Relaxed point defects in InGa4Sb5 (Imm2)

Each is one defect in a periodic cell, named by the atoms that it adds and removes. Nearby atoms may have rearranged, and its site needn't be the most stable one. Unless it was free, the lattice is the bulk crystal's, which may come from another functional.

Sb in place of one In atom (Ga40In9Sb51, charge +2), relaxed in r2SCAN:
100
Lattice="10.9886 -2.1959 -9.3288 0 -8.7837 12.4384 -10.9886 -6.5878 -9.3288" pbc="T T T"
Sb -2.375 -8.786 -14.079
Sb 2.369 -8.782 -14.067
Ga -4.484 -8.79 -12.409
Sb -0.006 -8.78 -12.434
Sb -4.413 -6.576 -10.933
Sb 4.42 -6.567 -10.927
Sb -0.004 -11.036 -10.711
Sb 0.004 -6.527 -10.709
Ga -2.317 -10.956 -9.323
Ga 2.31 -10.954 -9.324
Ga -6.552 -6.588 -9.345
Ga -2.31 -6.609 -9.324
Ga 2.319 -6.61 -9.322
Ga 6.56 -6.582 -9.335
Sb -2.314 -13.176 -7.839
Sb 2.309 -13.175 -7.839
Sb -6.601 -8.776 -7.814
Sb -2.326 -8.782 -7.807
Sb 2.322 -8.784 -7.806
Sb -2.312 -4.394 -7.836
Sb 2.31 -4.395 -7.833
Sb 6.594 -4.375 -7.816
Ga -4.444 -13.171 -6.244
In -0.003 -13.16 -6.23
Ga -8.753 -8.835 -6.24
Ga -4.464 -8.787 -6.233
In -0.001 -8.774 -6.207
Ga 4.465 -8.788 -6.237
Ga -4.449 -4.393 -6.248
In -0.002 -4.383 -6.218
Ga 4.451 -4.41 -6.246
Ga 8.752 -4.446 -6.247
Sb -8.645 -11.004 -4.721
Sb -4.39 -10.982 -4.718
Sb 4.394 -10.982 -4.716
Sb -4.408 -6.587 -4.721
Sb 4.379 -6.595 -4.716
Sb 8.636 -6.606 -4.718
Sb 4.405 -2.202 -4.735
Sb 0.001 -15.381 -4.531
Sb -0.004 -10.98 -4.497
Sb -0.014 -6.576 -4.496
Sb 0.012 -2.18 -4.506
Ga -2.238 -15.316 -3.138
Ga 2.239 -15.317 -3.134
Ga -6.521 -10.994 -3.133
Ga -2.267 -10.958 -3.12
Ga 2.267 -10.964 -3.128
Ga 6.534 -10.979 -3.136
Ga -6.504 -6.586 -3.07
Ga -2.275 -6.582 -3.105
Ga 2.257 -6.591 -3.114
Ga 6.511 -6.6 -3.128
Ga -2.252 -2.191 -3.121
Ga 2.276 -2.198 -3.118
Sb -6.597 -13.182 -1.606
Sb -2.346 -13.156 -1.609
Sb 2.35 -13.155 -1.609
Sb -6.579 -8.803 -1.604
Sb -2.331 -8.779 -1.601
Sb 2.323 -8.783 -1.606
Sb 6.589 -8.79 -1.606
Sb -2.325 -4.383 -1.611
Sb 2.323 -4.394 -1.611
Sb 6.565 -4.406 -1.595
In 0.002 -13.128 -0.079
Ga -8.724 -13.174 -0.014
Ga -4.468 -13.162 -0.018
Ga 4.481 -13.164 -0.027
Ga -4.447 -8.783 -0.01
In -0.001 -8.793 -0.016
Ga 4.453 -8.786 -0.026
Ga 8.719 -8.785 -0.016
In -0.001 -4.417 -0.026
Ga 4.427 -4.4 -0.004
Sb -8.661 -15.371 1.493
Sb -4.399 -10.979 1.514
Sb 4.395 -10.979 1.503
Sb 8.656 -10.976 1.495
Sb -4.394 -6.585 1.504
Sb 4.399 -6.602 1.509
Sb -0.004 -10.992 1.722
Sb 0.001 -6.598 1.714
Sb 0.001 -2.204 1.687
Ga -6.547 -10.973 3.086
Ga -2.267 -10.973 3.103
Ga 2.267 -10.983 3.096
Ga 6.535 -10.975 3.081
Ga -2.262 -6.6 3.092
Ga 2.267 -6.606 3.09
Sb -6.599 -13.182 4.619
Sb -2.326 -8.783 4.613
Sb 2.324 -8.792 4.61
Sb 6.598 -8.79 4.618
In -0.003 -4.433 6.137
In 0 -8.771 6.203
Ga 4.451 -8.78 6.191
Sb -4.376 -10.981 7.712
Sb -0.003 -6.569 7.938
In -0.002 -8.791 12.398

Sb in place of one Ga atom (Ga39In10Sb51, charge +2), relaxed in r2SCAN:
100
Lattice="10.9886 -2.1959 -9.3288 0 -8.7837 12.4384 -10.9886 -6.5878 -9.3288" pbc="T T T"
Sb -2.316 -8.783 -14.056
Sb 2.324 -8.785 -14.019
Ga -4.465 -8.857 -12.506
In -0.012 -8.791 -12.438
Sb -4.254 -6.591 -11.045
Sb 4.39 -6.589 -10.928
Sb -0.002 -10.986 -10.723
Sb 0.009 -6.588 -10.732
Ga -2.255 -10.987 -9.335
Ga 2.262 -10.964 -9.347
Sb -6.544 -6.588 -9.348
Ga -2.209 -6.588 -9.287
Ga 2.268 -6.591 -9.331
Ga 6.53 -6.586 -9.348
In 10.913 -2.199 -9.286
Sb -2.335 -13.176 -7.826
Sb 2.308 -13.156 -7.825
Sb -2.313 -8.797 -7.826
Sb 2.324 -8.785 -7.826
Sb -2.313 -4.375 -7.829
Sb 2.324 -4.396 -7.83
Sb 6.593 -4.393 -7.828
Sb -6.6 -8.942 -7.711
Ga 4.456 -8.777 -6.25
Ga 4.455 -4.412 -6.256
Ga -4.456 -13.182 -6.24
In -0.017 -13.154 -6.232
Ga -8.798 -8.777 -6.178
Ga -4.387 -8.775 -6.194
In 0.012 -8.777 -6.224
Ga -4.385 -4.395 -6.194
In 0.014 -4.402 -6.227
Ga 8.708 -4.402 -6.226
Sb -8.668 -10.994 -4.708
Sb -4.391 -10.994 -4.704
Sb 4.39 -10.962 -4.703
Sb -4.394 -6.586 -4.687
Sb 4.39 -6.591 -4.716
Sb 8.656 -6.592 -4.717
Sb 4.393 -2.208 -4.745
Sb -0.019 -15.352 -4.508
Sb -0.005 -10.973 -4.5
Sb -0.005 -6.588 -4.502
Sb -0.012 -2.191 -4.515
Ga 2.271 -2.277 -3.168
Ga -2.278 -15.368 -3.117
Ga 2.192 -15.378 -3.065
Ga -6.535 -10.966 -3.134
Ga -2.258 -10.962 -3.109
Ga 2.255 -10.973 -3.118
Ga 6.536 -10.974 -3.128
Ga -6.534 -6.586 -3.112
Ga -2.252 -6.583 -3.106
Ga 2.263 -6.606 -3.129
Ga 6.528 -6.602 -3.142
In 10.974 -6.585 -3.123
Ga -2.256 -2.201 -3.105
Sb -6.594 -13.177 -1.63
Sb -2.316 -13.173 -1.611
Sb 2.326 -13.162 -1.599
Sb -6.595 -8.786 -1.601
Sb -2.327 -8.777 -1.602
Sb 2.321 -8.787 -1.604
Sb 6.593 -8.783 -1.601
Sb -2.336 -4.391 -1.604
Sb 2.305 -4.418 -1.607
Sb 6.611 -4.414 -1.608
Ga -8.716 -13.101 -0.054
Ga -4.463 -13.104 -0.06
Ga 4.454 -4.46 -0.074
In -0.002 -13.167 -0.002
Ga 4.453 -13.181 -0.014
Ga -4.454 -8.764 -0.027
In -0.002 -8.782 -0.011
Ga 4.451 -8.799 -0.027
Ga 8.72 -8.778 -0.005
In -0.02 -4.412 -0.012
Sb -8.816 -15.377 1.387
Sb -4.379 -10.957 1.505
Sb 4.387 -10.986 1.506
Sb 8.641 -10.977 1.495
Sb -4.394 -6.581 1.505
Sb 4.388 -6.608 1.513
Sb 0.001 -10.975 1.716
Sb -0.007 -6.594 1.72
Sb -0.021 -2.218 1.712
Ga -6.534 -10.912 3.039
Ga -2.254 -10.962 3.104
Ga 2.262 -10.985 3.103
Ga 6.521 -10.984 3.091
Ga -2.267 -6.585 3.101
Ga 2.253 -6.592 3.102
Sb -2.333 -8.777 4.613
Sb 2.322 -8.788 4.607
Sb 6.591 -8.787 4.611
Sb -6.6 -13.019 4.729
In -0.002 -8.782 6.195
Ga 4.45 -8.788 6.182
Sb -4.392 -10.965 7.739
Sb -0.011 -6.594 7.93

One interstitial Ga atom (Ga41In10Sb50, charge +3), relaxed in r2SCAN:
101
Lattice="10.9886 -2.1959 -9.3288 0 -8.7837 12.4384 -10.9886 -6.5878 -9.3288" pbc="T T T"
Ga -0.036 -8.857 -15.494
Sb 2.382 -8.782 -14.062
Sb -2.426 -8.77 -14.002
Ga -4.572 -8.793 -12.379
In -0.03 -8.755 -12.355
Sb -4.38 -6.565 -10.93
Sb 4.397 -6.582 -10.941
Sb 0.009 -11.032 -10.738
Sb 0.011 -6.533 -10.698
Ga -2.268 -10.957 -9.361
Ga -6.521 -6.573 -9.355
Ga 6.528 -6.599 -9.355
Ga 2.265 -10.971 -9.346
Ga -2.266 -6.574 -9.325
Ga 2.279 -6.589 -9.333
Sb -2.343 -13.175 -7.871
Sb -6.558 -8.804 -7.871
Sb 6.576 -4.386 -7.866
Sb 2.351 -13.184 -7.845
Sb -2.31 -8.789 -7.837
Sb 2.336 -8.793 -7.835
Sb -2.32 -4.388 -7.822
Sb 2.328 -4.399 -7.835
Ga -4.463 -13.163 -6.257
In -0.009 -13.064 -6.339
Ga -8.66 -8.846 -6.269
Ga -4.448 -8.791 -6.262
In 0.012 -8.795 -6.259
Ga 4.462 -8.793 -6.26
Ga 4.449 -4.402 -6.255
Ga -4.447 -4.367 -6.243
In 0.006 -4.398 -6.247
Ga 8.661 -4.433 -6.249
Sb -4.402 -6.592 -4.761
Sb -8.66 -11.013 -4.712
Sb -4.386 -10.982 -4.733
Sb 4.397 -10.98 -4.725
Sb 4.394 -6.606 -4.742
Sb 8.654 -6.615 -4.724
Sb 4.383 -2.203 -4.749
Sb 0.016 -15.333 -4.515
Sb 0.004 -10.993 -4.492
Sb -0.006 -6.612 -4.525
Sb 0.002 -2.215 -4.518
Ga 6.536 -10.974 -3.154
Ga -2.281 -6.594 -3.155
Ga 2.262 -6.605 -3.157
Ga 6.511 -6.597 -3.151
Ga -2.331 -15.307 -3.092
Ga 2.341 -15.296 -3.114
Ga -6.526 -10.982 -3.149
Ga 2.278 -10.963 -3.128
Ga -2.272 -10.949 -3.128
Ga -6.464 -6.606 -3.063
Ga -2.257 -2.18 -3.145
Ga 2.257 -2.188 -3.142
Sb -2.366 -4.395 -1.655
Sb 2.36 -4.408 -1.654
Sb -6.592 -13.177 -1.62
Sb -2.324 -13.129 -1.593
Sb 2.339 -13.14 -1.585
Sb -6.577 -8.819 -1.593
Sb -2.323 -8.769 -1.619
Sb 2.329 -8.782 -1.615
Sb 6.601 -8.793 -1.626
Sb 6.581 -4.43 -1.605
In -0.008 -4.559 -0.171
Ga -8.734 -13.164 -0.036
Ga -4.472 -13.157 -0.028
Ga 4.48 -13.16 -0.025
In 0.002 -13.135 -0.014
Ga -4.437 -8.786 -0.026
In 0 -8.776 -0.036
Ga 4.459 -8.782 -0.046
Ga 8.727 -8.774 -0.046
Ga 4.449 -4.427 -0.027
Sb -8.614 -15.368 1.464
Sb -4.377 -10.98 1.501
Sb 4.396 -10.973 1.492
Sb 8.647 -10.972 1.473
Sb -4.393 -6.599 1.489
Sb 4.393 -6.611 1.5
Sb 0.01 -2.309 1.625
Sb 0.009 -10.961 1.723
Sb 0.004 -6.602 1.721
Ga -6.518 -10.962 3.075
Ga -2.258 -10.969 3.097
Ga 2.274 -10.979 3.095
Ga 6.528 -10.957 3.069
Ga -2.277 -6.596 3.077
Ga 2.274 -6.605 3.092
Sb -6.558 -13.161 4.59
Sb -2.321 -8.785 4.599
Sb 2.326 -8.796 4.606
Sb 6.584 -8.774 4.591
In -0.003 -8.798 6.19
Ga 4.444 -8.771 6.19
In -0.011 -4.422 6.179
Sb -4.383 -10.965 7.713
Sb 0.004 -6.608 7.916
In 0.019 -8.786 12.326

One Sb vacancy (Ga40In10Sb49, charge +3), relaxed in r2SCAN:
99
Lattice="10.9886 -2.1959 -9.3288 0 -8.7837 12.4384 -10.9886 -6.5878 -9.3288" pbc="T T T"
Sb -2.321 -8.83 -14.003
Sb 2.317 -8.836 -13.998
Ga -4.485 -8.784 -12.428
In -0.003 -8.752 -12.384
Sb -4.379 -6.591 -10.918
Sb 4.392 -6.591 -10.909
Sb -0.008 -10.992 -10.722
Sb 0.001 -6.58 -10.665
Ga -2.273 -10.954 -9.346
Ga 2.261 -10.954 -9.348
Ga -6.51 -6.635 -9.34
Ga -2.267 -6.59 -9.297
Ga 2.275 -6.588 -9.303
Ga 6.537 -6.599 -9.344
Sb -2.408 -13.199 -7.868
Sb 2.385 -13.196 -7.864
Sb -6.572 -8.806 -7.821
Sb -2.322 -8.793 -7.804
Sb 2.321 -8.793 -7.808
Sb -2.319 -4.384 -7.818
Sb 2.315 -4.386 -7.814
Sb 6.56 -4.41 -7.816
In -0.014 -12.859 -6.504
Ga -4.5 -13.13 -6.238
Ga -8.677 -8.802 -6.229
Ga -4.444 -8.77 -6.229
In 0.003 -8.83 -6.211
Ga 4.454 -8.769 -6.243
Ga -4.417 -4.39 -6.206
In -0.001 -4.425 -6.217
Ga 4.43 -4.396 -6.226
Ga 8.669 -4.409 -6.229
Sb -8.672 -10.982 -4.71
Sb -4.417 -10.963 -4.71
Sb 4.41 -10.961 -4.714
Sb -4.39 -6.586 -4.698
Sb 4.375 -6.588 -4.708
Sb 8.649 -6.59 -4.712
Sb 4.393 -2.199 -4.715
Sb -0.008 -6.624 -4.491
Sb -0.001 -2.213 -4.51
Sb -0.002 -11.053 -4.422
Ga -6.548 -10.966 -3.128
Ga -2.314 -10.955 -3.112
Ga 2.315 -10.958 -3.111
Ga 6.542 -10.974 -3.131
Ga -6.505 -6.58 -3.096
Ga -2.26 -6.586 -3.102
Ga 2.254 -6.588 -3.11
Ga 6.516 -6.584 -3.14
In 10.976 -6.58 -3.134
Ga -2.26 -2.222 -3.13
Ga 2.263 -2.22 -3.135
Ga -2.733 -15.366 -2.833
Ga 2.731 -15.372 -2.828
Sb -6.588 -13.168 -1.613
Sb -2.317 -13.122 -1.557
Sb 2.323 -13.126 -1.555
Sb -6.593 -8.786 -1.595
Sb -2.331 -8.776 -1.592
Sb 2.315 -8.776 -1.592
Sb 6.569 -8.779 -1.616
Sb -2.329 -4.389 -1.596
Sb 2.316 -4.389 -1.601
Sb 6.582 -4.404 -1.602
In -0.005 -0.327 -0.292
Ga -8.744 -13.174 -0.067
Ga 8.721 -8.784 -0.072
Ga -4.483 -13.174 0.015
Ga 4.489 -13.179 0.021
Ga -4.456 -8.772 -0.011
In -0.007 -8.751 -0.003
Ga 4.446 -8.782 -0.018
Ga 4.443 -4.399 -0.028
In -0.004 -4.346 -0.01
In 0.003 -13.182 0.058
Sb -8.597 -15.354 1.458
Sb -4.379 -10.968 1.51
Sb 4.371 -10.971 1.512
Sb 8.586 -10.96 1.46
Sb -4.394 -6.586 1.515
Sb 4.367 -6.587 1.498
Sb -0.005 -10.948 1.72
Sb -0.009 -6.546 1.717
Sb -0.003 -2.132 1.789
Ga -2.259 -10.974 3.114
Ga 2.25 -10.98 3.115
Ga 6.497 -11.022 3.1
Ga -6.507 -10.938 3.093
Ga -2.266 -6.582 3.104
Ga 2.249 -6.579 3.103
Sb -6.529 -13.177 4.558
Sb -2.332 -8.779 4.607
Sb 2.305 -8.778 4.605
Sb 6.521 -8.779 4.559
In -0.014 -8.811 6.196
Ga 4.403 -8.783 6.218
Sb -4.394 -10.968 7.727
Sb -0.011 -6.597 7.896

One interstitial Ga atom (Ga41In10Sb50, charge +2, atomic moments summing to 0.6 μB), relaxed in r2SCAN:
101
Lattice="10.9886 -2.1959 -9.3288 0 -8.7837 12.4384 -10.9886 -6.5878 -9.3288" pbc="T T T"
Ga -0.022 -8.838 -15.51
Sb -2.401 -8.771 -14.007
Sb 2.371 -8.781 -14.038
Ga -4.566 -8.78 -12.399
In -0.017 -8.763 -12.344
Sb -4.391 -6.562 -10.93
Sb 4.392 -6.579 -10.939
Sb 0.001 -11.025 -10.725
Sb 0.002 -6.532 -10.701
Ga -2.276 -10.962 -9.357
Ga -6.534 -6.579 -9.358
Ga 6.53 -6.597 -9.361
Ga 2.269 -10.971 -9.348
Ga -2.271 -6.571 -9.329
Ga 2.273 -6.586 -9.333
Sb -2.353 -13.172 -7.867
Sb -6.57 -8.798 -7.864
Sb 6.575 -4.388 -7.863
Sb 2.351 -13.176 -7.849
Sb -2.318 -8.782 -7.842
Sb 2.33 -8.789 -7.837
Sb -2.326 -4.383 -7.827
Sb 2.326 -4.392 -7.836
Ga -4.464 -13.166 -6.255
In -0.008 -13.056 -6.344
Ga -8.673 -8.841 -6.259
Ga -4.449 -8.789 -6.264
In 0.006 -8.786 -6.255
Ga 4.46 -8.79 -6.261
Ga 4.45 -4.397 -6.257
Ga 8.673 -4.434 -6.253
Ga -4.451 -4.375 -6.247
In 0.001 -4.394 -6.248
Sb -4.392 -6.591 -4.756
Sb 4.373 -2.195 -4.751
Sb -8.659 -11.011 -4.718
Sb -4.39 -10.977 -4.735
Sb 4.395 -10.979 -4.728
Sb 4.393 -6.599 -4.745
Sb 8.653 -6.611 -4.729
Sb 0.006 -15.309 -4.553
Sb 0.001 -10.977 -4.5
Sb -0.003 -6.598 -4.527
Sb -0.005 -2.203 -4.526
Ga 6.533 -10.975 -3.151
Ga -2.271 -6.6 -3.154
Ga 2.266 -6.605 -3.157
Ga 6.515 -6.593 -3.154
Ga -2.317 -15.308 -3.11
Ga 2.317 -15.307 -3.121
Ga -6.524 -10.98 -3.148
Ga -2.271 -10.956 -3.133
Ga 2.274 -10.966 -3.134
Ga -6.457 -6.595 -3.079
Ga -2.264 -2.184 -3.149
Ga 2.252 -2.19 -3.147
Sb -2.367 -4.395 -1.662
Sb 2.356 -4.404 -1.66
Sb -6.594 -13.172 -1.621
Sb -2.329 -13.134 -1.6
Sb 2.333 -13.143 -1.595
Sb -6.582 -8.805 -1.603
Sb -2.325 -8.775 -1.621
Sb 2.327 -8.782 -1.62
Sb 6.596 -8.784 -1.628
Sb 6.581 -4.415 -1.615
In -0.008 -4.55 -0.166
Ga -8.734 -13.16 -0.04
Ga -4.469 -13.159 -0.027
Ga 4.47 -13.165 -0.026
In 0 -13.145 -0.023
Ga -4.442 -8.785 -0.031
In 0.001 -8.787 -0.035
Ga 4.457 -8.784 -0.046
Ga 8.728 -8.771 -0.048
Ga 4.45 -4.417 -0.035
Sb -8.628 -15.365 1.459
Sb -4.385 -10.975 1.499
Sb 4.391 -10.972 1.49
Sb 8.636 -10.969 1.464
Sb -4.394 -6.594 1.487
Sb 4.393 -6.603 1.491
Sb 0.006 -2.307 1.612
Sb 0.002 -10.966 1.714
Sb 0.002 -6.604 1.712
Ga -6.522 -10.97 3.079
Ga -2.261 -10.97 3.095
Ga 2.268 -10.979 3.09
Ga 6.525 -10.965 3.067
Ga -2.272 -6.598 3.077
Ga 2.273 -6.603 3.083
Sb -6.573 -13.168 4.595
Sb -2.327 -8.782 4.598
Sb 2.321 -8.79 4.599
Sb 6.58 -8.777 4.591
In -0.004 -8.786 6.188
Ga 4.442 -8.77 6.183
In -0.009 -4.404 6.174
Sb -4.395 -10.969 7.71
Sb 0.001 -6.589 7.908
In 0.007 -8.785 12.319

Ga in place of one Sb atom (Ga41In10Sb49, charge -2), relaxed in r2SCAN:
100
Lattice="10.9886 -2.1959 -9.3288 0 -8.7837 12.4384 -10.9886 -6.5878 -9.3288" pbc="T T T"
Sb 2.323 -8.75 -14.063
Sb -2.321 -8.782 -14.044
In 0.019 -8.788 -12.453
Ga -4.438 -8.768 -12.444
Sb -4.43 -6.597 -10.902
Sb 4.391 -6.601 -10.938
Sb -0.008 -10.978 -10.713
Sb -0.009 -6.595 -10.716
Ga -2.267 -10.976 -9.319
Ga 2.259 -11.007 -9.321
Ga -2.277 -6.566 -9.332
Ga 2.263 -6.6 -9.335
Ga 6.529 -6.601 -9.347
Ga -6.524 -6.406 -9.215
Sb -2.319 -13.18 -7.813
Sb 2.366 -13.179 -7.797
Sb -6.597 -8.752 -7.846
Sb -2.335 -8.775 -7.814
Sb 2.325 -8.796 -7.817
Sb -2.369 -4.399 -7.786
Sb 2.33 -4.402 -7.819
Sb 6.602 -4.4 -7.819
Ga -4.649 -4.401 -6.354
Ga -4.452 -13.183 -6.231
In 0.023 -13.211 -6.226
Ga -8.702 -8.766 -6.216
Ga -4.478 -8.777 -6.23
In -0.006 -8.797 -6.22
Ga 4.45 -8.818 -6.212
In -0.017 -4.401 -6.245
Ga 4.46 -4.396 -6.233
Ga 8.743 -4.388 -6.227
Sb -8.664 -10.977 -4.712
Sb -4.393 -10.983 -4.706
Sb 4.389 -11.031 -4.731
Sb -4.394 -6.562 -4.73
Sb 4.397 -6.599 -4.709
Sb 8.666 -6.589 -4.712
Sb 4.398 -2.204 -4.7
Sb 0.031 -15.375 -4.46
Sb 0.005 -10.998 -4.503
Sb -0.004 -6.592 -4.499
Sb -0.006 -2.213 -4.499
Ga 2.438 -15.373 -3.255
Ga -2.249 -15.37 -3.128
Ga -6.535 -10.988 -3.117
Ga -2.257 -10.992 -3.108
Ga 2.278 -11.006 -3.105
Ga 6.508 -11.005 -3.117
Ga -6.538 -6.608 -3.149
Ga -2.284 -6.604 -3.123
Ga 2.262 -6.594 -3.109
Ga 6.537 -6.591 -3.118
Ga -2.284 -2.196 -3.122
Ga 2.257 -2.181 -3.104
Sb -6.593 -13.183 -1.584
Sb -2.328 -13.187 -1.593
Sb 2.316 -13.222 -1.622
Sb -6.595 -8.788 -1.592
Sb -2.324 -8.792 -1.597
Sb 2.322 -8.797 -1.602
Sb 6.595 -8.795 -1.6
Sb -2.327 -4.401 -1.607
Sb 2.328 -4.395 -1.602
Sb 6.589 -4.391 -1.593
Ga -8.725 -13.186 0.028
Ga -4.445 -13.18 0.01
In 0.015 -13.177 -0.008
Ga 4.45 -13.184 -0.044
Ga -4.451 -8.819 -0.004
In 0 -8.8 0.002
Ga 4.453 -8.793 -0.015
Ga 8.728 -8.787 -0.002
In -0.002 -4.388 -0.005
Ga 4.452 -4.378 0.005
Sb -8.615 -15.384 1.535
Sb -4.435 -10.986 1.542
Sb 4.397 -10.997 1.506
Sb 8.677 -10.985 1.513
Sb -4.403 -6.603 1.513
Sb 4.394 -6.596 1.509
Sb -0.01 -10.991 1.735
Sb -0.004 -6.593 1.72
Sb 0.016 -2.188 1.712
In -10.96 -15.34 3.1
Ga -2.285 -11.007 3.113
Ga 2.268 -10.986 3.105
Ga 6.54 -10.982 3.089
Ga -2.268 -6.598 3.113
Ga 2.264 -6.588 3.11
Ga -6.536 -11.176 3.222
Ga -6.603 -13.183 4.619
Sb -2.341 -8.797 4.622
Sb 2.318 -8.79 4.623
Sb 6.588 -8.792 4.627
In -0.014 -8.793 6.216
Ga 4.451 -8.787 6.212
In 0.004 -4.395 6.222
Sb -4.394 -11.026 7.709
Sb 0.007 -6.597 7.942
